Relaxed structures from a DFT study of Al on Si's site in Si2N2O (Cmc21)

They can include metastable forms and reference structures, such as a clean host or a free molecule. Learned potentials proposed many of the starting structures, and made any amorphous part.

The perfect supercell (64 N, 32 O and 64 Si atoms), relaxed in HSE06:
160
Lattice="-4.4433 -8.2584 -9.7141 4.4433 8.2584 -9.7141 13.33 2.7528 0" pbc="T T T"
N 1.952 -0.68 -17.757
N 6.395 2.073 -17.757
N 11.377 2.073 -17.757
O 8.886 1.142 -17.237
O 13.329 3.895 -17.237
Si 1.573 0.827 -17
Si 7.313 0.827 -17
Si 10.46 0.827 -17
Si 11.756 3.58 -17
N 2.49 -2.073 -15.328
N 1.952 0.68 -15.328
N 6.934 0.68 -15.328
N 10.838 0.68 -15.328
N 2.49 3.432 -15.328
N 6.395 3.432 -15.328
N 11.377 3.432 -15.328
O -0.001 -1.142 -14.808
O 8.886 -1.142 -14.808
O 4.443 1.611 -14.808
O 8.886 4.364 -14.808
Si 1.573 -0.827 -14.571
Si 7.312 -0.827 -14.571
Si 10.46 -0.827 -14.571
Si 2.869 1.926 -14.571
Si 6.016 1.926 -14.571
Si 11.756 1.926 -14.571
Si 7.312 4.678 -14.571
Si 10.46 4.678 -14.571
N 2.49 -3.432 -12.9
N 6.395 -3.432 -12.9
N 1.952 -0.679 -12.9
N 6.934 -0.68 -12.9
N 10.838 -0.68 -12.9
N 2.49 2.073 -12.9
N 6.395 2.073 -12.9
N 11.377 2.073 -12.9
N 6.934 4.826 -12.9
N 10.838 4.826 -12.9
N 15.282 7.579 -12.9
O -0.001 -4.364 -12.38
O 4.443 -1.611 -12.38
O 8.886 1.142 -12.38
O 4.443 3.895 -12.38
O 13.329 3.895 -12.38
O 8.886 6.647 -12.38
Si -1.574 -4.678 -12.143
Si 1.573 -4.678 -12.143
Si 2.869 -1.926 -12.143
Si 6.016 -1.926 -12.143
Si 1.573 0.827 -12.143
Si 7.313 0.827 -12.143
Si 10.46 0.827 -12.143
Si 2.869 3.58 -12.143
Si 6.016 3.58 -12.143
Si 11.756 3.58 -12.143
Si 7.312 6.333 -12.143
Si 10.46 6.333 -12.143
N -1.953 -4.826 -10.471
N 1.952 -4.826 -10.471
N 6.934 -4.826 -10.471
N 2.49 -2.073 -10.471
N 6.395 -2.073 -10.471
N 1.952 0.68 -10.471
N 6.934 0.68 -10.471
N 10.838 0.68 -10.471
N 2.49 3.432 -10.471
N 6.395 3.432 -10.471
N 11.377 3.432 -10.471
N 6.934 6.185 -10.471
N 10.838 6.185 -10.471
N 11.377 8.938 -10.471
N 15.282 8.938 -10.471
O -0.001 -6.647 -9.951
O 4.443 -3.895 -9.951
O -0.001 -1.142 -9.951
O 8.886 -1.142 -9.951
O 4.443 1.611 -9.951
O 8.886 4.364 -9.951
O 4.443 7.117 -9.951
O 13.329 7.116 -9.951
Si -1.574 -6.333 -9.714
Si 1.573 -6.333 -9.714
Si 2.869 -3.58 -9.714
Si 6.016 -3.58 -9.714
Si 1.573 -0.827 -9.714
Si 7.312 -0.827 -9.714
Si 10.46 -0.827 -9.714
Si 2.869 1.926 -9.714
Si 6.016 1.926 -9.714
Si 11.756 1.926 -9.714
Si 7.312 4.678 -9.714
Si 10.46 4.678 -9.714
Si 6.016 7.431 -9.714
Si 11.756 7.431 -9.714
Si 14.903 7.431 -9.714
Si 16.199 10.184 -9.714
N -1.953 -6.185 -8.043
N 2.49 -3.432 -8.043
N 6.395 -3.432 -8.043
N 1.952 -0.679 -8.043
N 6.934 -0.679 -8.043
N 10.838 -0.68 -8.043
N 2.49 2.073 -8.043
N 6.395 2.073 -8.043
N 11.377 2.073 -8.043
N 6.934 4.826 -8.043
N 10.838 4.826 -8.043
N 11.377 7.579 -8.043
N 15.282 7.579 -8.043
O -0.001 -4.364 -7.523
O 4.443 -1.611 -7.523
O 8.886 1.142 -7.523
O 4.443 3.895 -7.523
O 13.329 3.895 -7.522
O 8.886 6.648 -7.523
Si -1.574 -4.678 -7.286
Si 1.573 -4.678 -7.286
Si 2.869 -1.926 -7.286
Si 6.016 -1.926 -7.286
Si 1.573 0.827 -7.286
Si 7.312 0.827 -7.286
Si 10.46 0.827 -7.286
Si 2.869 3.58 -7.286
Si 6.016 3.58 -7.286
Si 11.756 3.58 -7.286
Si 7.313 6.333 -7.286
Si 10.46 6.333 -7.286
N 2.49 -2.073 -5.614
N 6.395 -2.073 -5.614
N 1.952 0.68 -5.614
N 6.934 0.68 -5.614
N 10.838 0.68 -5.614
N 2.49 3.432 -5.614
N 6.395 3.432 -5.614
N 11.377 3.432 -5.614
N 10.838 6.185 -5.614
O -0.001 -1.142 -5.094
O 8.886 -1.142 -5.094
O 4.443 1.611 -5.094
O 8.886 4.364 -5.094
Si 1.573 -0.827 -4.857
Si 7.313 -0.827 -4.857
Si 10.46 -0.827 -4.857
Si 2.869 1.926 -4.857
Si 6.016 1.926 -4.857
Si 11.756 1.926 -4.857
Si 7.312 4.678 -4.857
Si 10.46 4.678 -4.857
N 1.952 -0.68 -3.186
N 6.934 -0.679 -3.186
N 2.49 2.073 -3.186
N 6.395 2.073 -3.186
N 11.377 2.073 -3.186
O 8.886 1.142 -2.665
O 13.329 3.895 -2.665
Si 1.573 0.827 -2.428
Si 7.313 0.827 -2.428
Si 10.46 0.827 -2.428
Si 11.756 3.58 -2.428
N 1.952 0.68 -0.757

A periodic cell (1 Al, 64 N, 32 O and 63 Si atoms, charge +1, net moment 2 μB), relaxed in HSE06:
160
Lattice="-4.4433 -8.2584 -9.7141 4.4433 8.2584 -9.7141 13.33 2.7528 0" pbc="T T T"
N 1.946 -0.679 -17.752
N 6.398 2.073 -17.756
N 11.375 2.081 -17.756
O 8.887 1.136 -17.246
O 13.33 3.901 -17.238
Si 1.571 0.837 -16.993
Si 7.315 0.825 -17.007
Si 10.46 0.834 -16.997
Si 11.756 3.586 -17
N 2.492 -2.069 -15.319
N 1.956 0.681 -15.325
N 6.94 0.671 -15.337
N 10.839 0.68 -15.328
N 2.497 3.428 -15.324
N 6.398 3.43 -15.328
N 11.382 3.435 -15.328
O 8.893 -1.156 -14.831
O 0.003 -1.146 -14.826
O 4.45 1.609 -14.795
O 8.89 4.368 -14.835
Si 1.567 -0.82 -14.563
Si 7.32 -0.844 -14.594
Si 10.462 -0.83 -14.575
Si 2.875 1.923 -14.562
Si 6.027 1.914 -14.584
Si 11.761 1.924 -14.576
Si 7.323 4.687 -14.603
Si 10.461 4.677 -14.577
N 2.505 -3.423 -12.876
N 6.382 -3.436 -12.902
N 1.941 -0.676 -12.894
N 6.94 -0.697 -12.929
N 10.846 -0.691 -12.905
N 2.497 2.07 -12.889
N 6.415 2.066 -12.904
N 11.397 2.064 -12.902
N 6.943 4.84 -12.926
N 10.815 4.821 -12.9
N 15.301 7.579 -12.901
O 8.91 1.144 -12.475
O 0.012 -4.362 -12.399
O 4.444 -1.591 -12.374
O 13.313 3.92 -12.436
O 8.878 6.657 -12.365
O 4.454 3.899 -12.288
Si 7.357 0.795 -12.18
Si 10.468 0.818 -12.161
Si 6.03 3.587 -12.227
Si 11.753 3.578 -12.158
Si 7.305 6.35 -12.157
Si -1.557 -4.682 -12.148
Si 1.58 -4.671 -12.132
Si 2.872 -1.908 -12.126
Si 6.016 -1.923 -12.149
Si 1.544 0.832 -12.149
Si 2.856 3.573 -12.122
Si 10.452 6.327 -12.139
N -1.919 -4.824 -10.474
N 1.948 -4.821 -10.462
N 6.932 -4.823 -10.471
N 2.488 -2.061 -10.46
N 6.401 -2.075 -10.477
N 7.057 0.629 -10.521
N 1.837 0.682 -10.467
N 10.796 0.674 -10.477
N 2.447 3.431 -10.467
N 11.382 3.423 -10.483
N 6.454 3.472 -10.511
N 6.918 6.199 -10.473
N 10.828 6.18 -10.469
N 11.378 8.938 -10.467
N 15.274 8.941 -10.47
O 4.441 -3.887 -9.954
O 8.886 4.345 -9.956
O 0.005 -6.666 -9.949
O -0.031 -1.206 -9.948
O 8.917 -1.246 -9.888
O 4.312 1.549 -9.943
O 4.435 7.113 -9.949
O 13.316 7.118 -9.941
Al 5.952 1.804 -9.752
Si -1.563 -6.332 -9.713
Si 1.574 -6.332 -9.711
Si 2.869 -3.572 -9.711
Si 6.013 -3.578 -9.717
Si 7.357 -0.855 -9.732
Si 1.531 -0.838 -9.713
Si 10.477 -0.845 -9.712
Si 2.776 1.91 -9.713
Si 11.737 1.908 -9.724
Si 7.356 4.749 -9.695
Si 10.481 4.669 -9.721
Si 11.746 7.432 -9.712
Si 14.886 7.44 -9.71
Si 5.996 7.456 -9.708
Si 16.189 10.188 -9.713
N 6.914 -0.659 -8.052
N 11.364 2.074 -8.053
N -1.947 -6.187 -8.042
N 2.495 -3.429 -8.039
N 6.395 -3.423 -8.044
N 1.925 -0.679 -8.044
N 10.858 -0.679 -8.041
N 2.424 2.079 -8.039
N 6.464 2.099 -7.962
N 6.918 4.825 -8.038
N 10.825 4.817 -8.049
N 11.366 7.576 -8.044
N 15.29 7.589 -8.044
O 0.006 -4.365 -7.519
O 4.435 -1.591 -7.525
O 8.899 1.146 -7.53
O 4.434 3.813 -7.549
O 13.304 3.889 -7.51
O 8.88 6.63 -7.542
Si -1.563 -4.683 -7.281
Si 1.578 -4.679 -7.289
Si 2.859 -1.914 -7.295
Si 6.001 -1.925 -7.285
Si 1.543 0.822 -7.277
Si 10.487 0.82 -7.286
Si 2.833 3.566 -7.29
Si 11.737 3.572 -7.284
Si 10.459 6.326 -7.293
Si 7.314 6.356 -7.265
Si 7.372 0.77 -7.228
Si 5.991 3.638 -7.215
N 2.488 -2.064 -5.622
N 6.395 -2.069 -5.616
N 1.945 0.681 -5.611
N 6.943 0.678 -5.586
N 10.839 0.675 -5.613
N 2.503 3.433 -5.613
N 11.359 3.422 -5.615
N 6.37 3.46 -5.568
N 10.833 6.174 -5.626
O -0.006 -1.145 -5.099
O 8.889 -1.14 -5.089
O 4.449 1.601 -5.108
O 8.878 4.359 -5.102
Si 1.564 -0.825 -4.861
Si 10.468 -0.833 -4.854
Si 2.872 1.922 -4.86
Si 11.752 1.924 -4.853
Si 10.453 4.673 -4.858
Si 7.316 -0.844 -4.833
Si 6.012 1.93 -4.83
Si 7.321 4.695 -4.824
N 1.935 -0.677 -3.186
N 6.931 -0.687 -3.172
N 2.503 2.067 -3.187
N 6.402 2.075 -3.172
N 11.379 2.073 -3.183
O 8.889 1.127 -2.675
O 13.325 3.907 -2.668
Si 1.566 0.838 -2.431
Si 7.318 0.824 -2.419
Si 10.464 0.826 -2.428
Si 11.752 3.584 -2.429
N 1.946 0.689 -0.757

A periodic cell (1 Al, 64 N, 32 O and 63 Si atoms, net moment 1 μB), relaxed in HSE06:
160
Lattice="-4.4433 -8.2584 -9.7141 4.4433 8.2584 -9.7141 13.33 2.7528 0" pbc="T T T"
N 1.936 -0.678 -17.752
N 6.395 2.075 -17.756
N 11.373 2.076 -17.759
O 8.883 1.138 -17.256
O 13.321 3.896 -17.22
Si 1.567 0.828 -16.99
Si 7.31 0.825 -17.007
Si 10.451 0.819 -17.026
Si 11.743 3.59 -17.009
N 10.835 0.67 -15.352
N 2.466 -2.076 -15.328
N 1.952 0.68 -15.319
N 6.957 0.689 -15.328
N 2.498 3.427 -15.322
N 6.385 3.444 -15.329
N 11.355 3.438 -15.335
O 4.462 1.596 -14.863
O 8.872 4.37 -14.891
O 8.894 -1.144 -14.797
O -0.009 -1.147 -14.722
Si 7.318 -0.821 -14.571
Si 10.467 -0.836 -14.579
Si 2.898 1.922 -14.574
Si 6.023 1.932 -14.584
Si 11.746 1.927 -14.639
Si 7.313 4.691 -14.586
Si 10.432 4.711 -14.588
Si 1.585 -0.821 -14.548
N 2.499 -3.436 -12.896
N 6.4 -3.433 -12.9
N 2.009 -0.682 -12.898
N 6.946 -0.673 -12.898
N 10.85 -0.689 -12.898
N 11.32 2.042 -12.933
N 2.611 2.067 -12.891
N 6.388 2.084 -12.908
N 6.971 4.833 -12.905
N 10.739 4.877 -12.94
N 15.287 7.566 -12.891
O 13.458 3.927 -12.482
O 0.005 -4.363 -12.38
O 4.464 -1.618 -12.371
O 8.885 1.16 -12.393
O 4.472 3.959 -12.368
O 8.854 6.747 -12.338
Si 1.645 0.839 -12.155
Si -1.559 -4.697 -12.134
Si 1.582 -4.68 -12.141
Si 2.892 -1.934 -12.136
Si 6.034 -1.927 -12.143
Si 7.297 0.839 -12.148
Si 10.419 0.769 -12.105
Si 2.908 3.587 -12.14
Si 6.036 3.6 -12.145
Al 11.828 3.706 -12.093
Si 7.301 6.35 -12.138
Si 10.417 6.351 -12.147
N -1.947 -4.832 -10.466
N 1.953 -4.829 -10.469
N 6.928 -4.827 -10.474
N 2.497 -2.076 -10.469
N 6.412 -2.072 -10.474
N 1.98 0.673 -10.472
N 6.943 0.687 -10.478
N 10.854 0.674 -10.461
N 2.507 3.429 -10.472
N 6.41 3.434 -10.475
N 6.91 6.184 -10.471
N 10.832 6.18 -10.474
N 11.382 8.936 -10.47
N 15.276 8.933 -10.47
N 11.393 3.439 -10.361
O 4.443 -3.891 -9.957
O 0.002 -1.158 -9.957
O 8.898 -1.13 -9.962
O 4.433 7.121 -9.951
O 0.001 -6.653 -9.947
O 4.457 1.615 -9.942
O 8.881 4.383 -9.941
O 13.329 7.106 -9.948
Si -1.572 -6.343 -9.707
Si 1.576 -6.337 -9.714
Si 2.869 -3.58 -9.712
Si 6.016 -3.577 -9.722
Si 1.573 -0.826 -9.721
Si 7.322 -0.821 -9.72
Si 10.472 -0.836 -9.699
Si 2.881 1.921 -9.712
Si 6.028 1.934 -9.713
Si 11.764 1.944 -9.682
Si 7.312 4.687 -9.711
Si 10.46 4.673 -9.688
Si 6.005 7.431 -9.71
Si 11.751 7.421 -9.718
Si 14.903 7.419 -9.723
Si 16.191 10.183 -9.719
N 6.391 -3.424 -8.053
N 6.936 -0.669 -8.055
N 15.284 7.571 -8.05
N -1.956 -6.19 -8.038
N 2.489 -3.43 -8.043
N 1.94 -0.676 -8.045
N 10.835 -0.69 -8.03
N 11.401 2.049 -8.002
N 2.492 2.071 -8.042
N 6.408 2.08 -8.043
N 6.93 4.833 -8.039
N 10.81 4.831 -8.008
N 11.371 7.577 -8.043
O -0.003 -4.366 -7.53
O 4.436 -1.599 -7.542
O 8.894 1.138 -7.525
O 4.446 3.894 -7.523
O 13.321 3.911 -7.515
O 8.874 6.672 -7.5
Si -1.572 -4.685 -7.278
Si 1.571 -4.676 -7.288
Si 2.864 -1.917 -7.292
Si 6.011 -1.911 -7.304
Si 1.562 0.83 -7.288
Si 7.32 0.831 -7.286
Si 10.463 0.818 -7.267
Si 2.874 3.576 -7.291
Si 6.021 3.583 -7.283
Si 11.747 3.582 -7.278
Si 7.302 6.339 -7.28
Si 10.447 6.34 -7.272
N 2.485 -2.061 -5.619
N 6.394 -2.057 -5.643
N 1.945 0.684 -5.615
N 6.942 0.683 -5.616
N 10.827 0.67 -5.595
N 2.502 3.432 -5.614
N 6.394 3.432 -5.611
N 11.372 3.433 -5.604
N 10.837 6.197 -5.602
O 8.884 -1.154 -5.085
O -0.011 -1.143 -5.108
O 4.447 1.606 -5.093
O 8.884 4.38 -5.096
Si 1.559 -0.823 -4.861
Si 7.31 -0.829 -4.857
Si 2.874 1.918 -4.858
Si 6.021 1.923 -4.856
Si 11.748 1.923 -4.855
Si 7.309 4.68 -4.856
Si 10.459 4.684 -4.855
Si 10.457 -0.84 -4.845
N 1.919 -0.681 -3.187
N 6.921 -0.673 -3.189
N 2.494 2.067 -3.185
N 6.399 2.074 -3.185
N 11.381 2.067 -3.18
O 8.888 1.134 -2.67
O 13.326 3.911 -2.659
Si 1.565 0.826 -2.427
Si 7.314 0.823 -2.429
Si 10.46 0.818 -2.429
Si 11.755 3.577 -2.429
N 1.948 0.678 -0.755

A periodic cell (1 Al, 64 N, 32 O and 63 Si atoms, charge -1), relaxed in HSE06:
160
Lattice="-4.4433 -8.2584 -9.7141 4.4433 8.2584 -9.7141 13.33 2.7528 0" pbc="T T T"
N 1.942 -0.679 -17.753
N 6.403 2.075 -17.756
N 11.374 2.075 -17.759
O 8.894 1.134 -17.252
O 13.326 3.897 -17.227
Si 1.569 0.828 -16.99
Si 7.322 0.825 -17.004
Si 10.467 0.819 -17.003
Si 11.749 3.58 -16.987
N 2.485 -2.071 -15.325
N 1.97 0.684 -15.325
N 6.958 0.687 -15.328
N 10.849 0.661 -15.343
N 2.501 3.429 -15.324
N 6.391 3.443 -15.328
N 11.36 3.432 -15.327
O 4.471 1.604 -14.859
O 8.875 4.377 -14.899
O 8.887 -1.155 -14.818
O 0.002 -1.124 -14.85
Si 1.565 -0.818 -14.567
Si 7.319 -0.825 -14.571
Si 10.461 -0.833 -14.57
Si 2.905 1.922 -14.574
Si 6.033 1.931 -14.578
Si 11.75 1.92 -14.559
Si 7.323 4.689 -14.585
Si 10.442 4.695 -14.572
N 2.486 -3.431 -12.898
N 6.394 -3.433 -12.9
N 1.971 -0.676 -12.905
N 6.934 -0.677 -12.901
N 10.81 -0.717 -12.893
N 11.395 2.002 -12.922
N 2.616 2.064 -12.892
N 6.4 2.079 -12.903
N 6.977 4.832 -12.903
N 10.736 4.885 -12.932
N 15.295 7.568 -12.894
O 13.442 4.006 -12.453
O -0.006 -4.372 -12.379
O 4.447 -1.617 -12.378
O 8.892 1.127 -12.371
O 4.479 3.954 -12.364
O 8.86 6.758 -12.331
Si 10.481 0.823 -12.15
Si 1.612 0.854 -12.16
Si -1.582 -4.69 -12.142
Si 1.569 -4.676 -12.142
Si 2.87 -1.921 -12.144
Si 6.02 -1.924 -12.145
Si 7.323 0.83 -12.144
Si 2.912 3.583 -12.142
Si 6.046 3.593 -12.145
Al 11.799 3.621 -12.144
Si 7.31 6.349 -12.137
Si 10.428 6.345 -12.15
N -1.953 -4.835 -10.468
N 1.948 -4.825 -10.47
N 6.925 -4.828 -10.475
N 2.493 -2.072 -10.473
N 6.398 -2.073 -10.474
N 1.979 0.673 -10.477
N 6.936 0.679 -10.474
N 10.844 0.673 -10.465
N 2.507 3.431 -10.474
N 6.416 3.431 -10.473
N 6.91 6.181 -10.471
N 10.83 6.191 -10.47
N 11.386 8.943 -10.469
N 15.284 8.934 -10.472
N 11.397 3.438 -10.37
O 4.44 -3.894 -9.951
O 4.435 7.125 -9.952
O 0.002 -6.652 -9.942
O 0.002 -1.163 -9.936
O 8.888 -1.151 -9.946
O 4.456 1.62 -9.94
O 8.886 4.389 -9.936
O 13.331 7.117 -9.947
Si -1.574 -6.338 -9.711
Si 1.577 -6.334 -9.713
Si 2.866 -3.576 -9.716
Si 6.015 -3.579 -9.715
Si 1.568 -0.823 -9.722
Si 7.317 -0.826 -9.718
Si 10.464 -0.825 -9.714
Si 2.877 1.92 -9.715
Si 6.03 1.929 -9.714
Si 11.754 1.937 -9.699
Si 7.319 4.685 -9.709
Si 10.474 4.671 -9.703
Si 6.008 7.43 -9.71
Si 11.752 7.424 -9.719
Si 14.907 7.423 -9.72
Si 16.191 10.185 -9.713
N 6.93 -0.673 -8.052
N 15.289 7.573 -8.051
N -1.954 -6.191 -8.041
N 2.485 -3.429 -8.045
N 6.398 -3.431 -8.05
N 1.948 -0.675 -8.046
N 10.833 -0.691 -8.036
N 11.399 2.048 -8.007
N 2.491 2.071 -8.044
N 6.408 2.078 -8.042
N 6.931 4.832 -8.038
N 10.817 4.831 -8.015
N 11.375 7.579 -8.042
O -0.001 -4.371 -7.528
O 4.439 -1.609 -7.539
O 8.892 1.134 -7.521
O 4.445 3.887 -7.522
O 13.324 3.905 -7.509
O 8.878 6.668 -7.512
Si -1.575 -4.685 -7.284
Si 1.573 -4.677 -7.286
Si 2.866 -1.919 -7.291
Si 6.015 -1.922 -7.296
Si 1.566 0.828 -7.288
Si 7.318 0.826 -7.285
Si 10.465 0.816 -7.275
Si 2.87 3.575 -7.286
Si 6.02 3.581 -7.284
Si 11.747 3.578 -7.286
Si 7.307 6.338 -7.279
Si 10.451 6.338 -7.279
N 2.482 -2.064 -5.62
N 6.396 -2.062 -5.638
N 1.949 0.679 -5.615
N 6.942 0.682 -5.614
N 10.828 0.671 -5.6
N 2.493 3.423 -5.615
N 6.395 3.433 -5.612
N 11.371 3.434 -5.608
N 10.829 6.196 -5.605
O -0.011 -1.142 -5.107
O 8.886 -1.149 -5.083
O 4.448 1.606 -5.094
O 8.882 4.367 -5.089
Si 1.56 -0.826 -4.861
Si 7.308 -0.834 -4.853
Si 2.872 1.919 -4.857
Si 6.022 1.923 -4.856
Si 11.747 1.925 -4.86
Si 7.307 4.684 -4.855
Si 10.456 4.683 -4.858
Si 10.46 -0.84 -4.848
N 1.917 -0.688 -3.186
N 6.923 -0.664 -3.188
N 2.499 2.055 -3.184
N 6.401 2.08 -3.185
N 11.381 2.069 -3.184
O 8.892 1.138 -2.668
O 13.325 3.906 -2.658
Si 1.567 0.822 -2.428
Si 7.315 0.828 -2.43
Si 10.465 0.818 -2.429
Si 11.752 3.579 -2.43
N 1.952 0.675 -0.757

The perfect supercell (64 N, 32 O and 64 Si atoms), relaxed in DD-r2SCAN (31.1% exact exchange):
160
Lattice="-4.4162 -8.2106 -9.6588 4.4162 8.2106 -9.6588 13.2486 2.7369 0" pbc="T T T"
N 1.935 -0.678 -17.654
N 6.351 2.059 -17.654
N 11.313 2.059 -17.654
O 8.832 1.138 -17.142
O 13.248 3.875 -17.142
Si 1.562 0.823 -16.903
Si 7.269 0.823 -16.903
Si 10.395 0.823 -16.903
Si 11.685 3.56 -16.903
N 2.48 -2.059 -15.239
N 1.935 0.678 -15.239
N 6.897 0.678 -15.239
N 10.767 0.678 -15.239
N 2.48 3.415 -15.239
N 6.351 3.415 -15.239
N 11.313 3.415 -15.239
O -0.001 -1.138 -14.727
O 8.832 -1.138 -14.727
O 4.416 1.599 -14.727
O 8.832 4.336 -14.727
Si 1.562 -0.823 -14.488
Si 7.269 -0.823 -14.488
Si 10.395 -0.823 -14.488
Si 2.852 1.914 -14.488
Si 5.979 1.914 -14.488
Si 11.685 1.914 -14.488
Si 7.269 4.651 -14.488
Si 10.395 4.651 -14.488
N 2.48 -3.414 -12.825
N 6.351 -3.414 -12.825
N 1.935 -0.678 -12.825
N 6.897 -0.678 -12.825
N 10.767 -0.678 -12.825
N 2.48 2.059 -12.825
N 6.351 2.059 -12.825
N 11.313 2.059 -12.825
N 6.897 4.796 -12.825
N 10.767 4.796 -12.825
N 15.183 7.533 -12.825
O -0.001 -4.336 -12.313
O 4.416 -1.599 -12.313
O 8.832 1.138 -12.313
O 4.416 3.875 -12.313
O 13.248 3.875 -12.313
O 8.832 6.612 -12.313
Si -1.564 -4.65 -12.073
Si 1.562 -4.651 -12.073
Si 2.852 -1.914 -12.073
Si 5.979 -1.914 -12.073
Si 1.562 0.823 -12.073
Si 7.269 0.823 -12.073
Si 10.395 0.823 -12.073
Si 2.852 3.56 -12.073
Si 5.979 3.56 -12.073
Si 11.685 3.56 -12.073
Si 7.269 6.297 -12.073
Si 10.395 6.297 -12.073
N -1.936 -4.796 -10.41
N 1.935 -4.796 -10.41
N 6.897 -4.796 -10.41
N 2.48 -2.059 -10.41
N 6.351 -2.059 -10.41
N 1.934 0.678 -10.41
N 6.897 0.678 -10.41
N 10.767 0.678 -10.41
N 2.48 3.415 -10.41
N 6.351 3.414 -10.41
N 11.313 3.415 -10.41
N 6.897 6.151 -10.41
N 10.767 6.151 -10.41
N 11.313 8.888 -10.41
N 15.183 8.888 -10.41
O -0.001 -6.612 -9.898
O 4.416 -3.875 -9.898
O -0.001 -1.138 -9.898
O 8.832 -1.138 -9.898
O 4.416 1.599 -9.898
O 8.832 4.336 -9.898
O 4.416 7.073 -9.898
O 13.248 7.073 -9.898
Si -1.564 -6.297 -9.659
Si 1.562 -6.297 -9.659
Si 2.852 -3.56 -9.659
Si 5.979 -3.56 -9.659
Si 1.562 -0.823 -9.659
Si 7.269 -0.823 -9.659
Si 10.395 -0.823 -9.659
Si 2.852 1.914 -9.659
Si 5.979 1.914 -9.659
Si 11.685 1.914 -9.659
Si 7.269 4.651 -9.659
Si 10.395 4.651 -9.659
Si 5.979 7.387 -9.659
Si 11.685 7.387 -9.659
Si 14.811 7.387 -9.659
Si 16.101 10.124 -9.659
N -1.936 -6.151 -7.995
N 2.48 -3.414 -7.995
N 6.351 -3.414 -7.995
N 1.934 -0.678 -7.995
N 6.897 -0.678 -7.995
N 10.767 -0.678 -7.995
N 2.48 2.059 -7.995
N 6.351 2.059 -7.995
N 11.313 2.059 -7.995
N 6.897 4.796 -7.995
N 10.767 4.796 -7.995
N 11.313 7.533 -7.995
N 15.183 7.533 -7.995
O -0.001 -4.336 -7.483
O 4.416 -1.599 -7.483
O 8.832 1.138 -7.483
O 4.416 3.875 -7.483
O 13.248 3.875 -7.483
O 8.832 6.612 -7.483
Si -1.564 -4.65 -7.244
Si 1.562 -4.651 -7.244
Si 2.852 -1.914 -7.244
Si 5.979 -1.914 -7.244
Si 1.562 0.823 -7.244
Si 7.269 0.823 -7.244
Si 10.395 0.823 -7.244
Si 2.852 3.56 -7.244
Si 5.979 3.56 -7.244
Si 11.685 3.56 -7.244
Si 7.269 6.297 -7.244
Si 10.395 6.297 -7.244
N 2.48 -2.059 -5.581
N 6.351 -2.059 -5.581
N 1.935 0.678 -5.581
N 6.897 0.678 -5.581
N 10.767 0.678 -5.581
N 2.48 3.415 -5.581
N 6.351 3.414 -5.581
N 11.313 3.415 -5.581
N 10.767 6.151 -5.581
O -0.001 -1.138 -5.069
O 8.832 -1.138 -5.069
O 4.416 1.599 -5.069
O 8.832 4.336 -5.069
Si 1.562 -0.823 -4.829
Si 7.269 -0.823 -4.829
Si 10.395 -0.823 -4.829
Si 2.852 1.914 -4.829
Si 5.979 1.914 -4.829
Si 11.685 1.914 -4.829
Si 7.269 4.651 -4.829
Si 10.395 4.651 -4.829
N 1.934 -0.678 -3.166
N 6.897 -0.678 -3.166
N 2.48 2.059 -3.166
N 6.351 2.059 -3.166
N 11.313 2.059 -3.166
O 8.832 1.138 -2.654
O 13.248 3.875 -2.654
Si 1.562 0.823 -2.415
Si 7.269 0.823 -2.415
Si 10.395 0.823 -2.415
Si 11.685 3.56 -2.415
N 1.935 0.678 -0.751
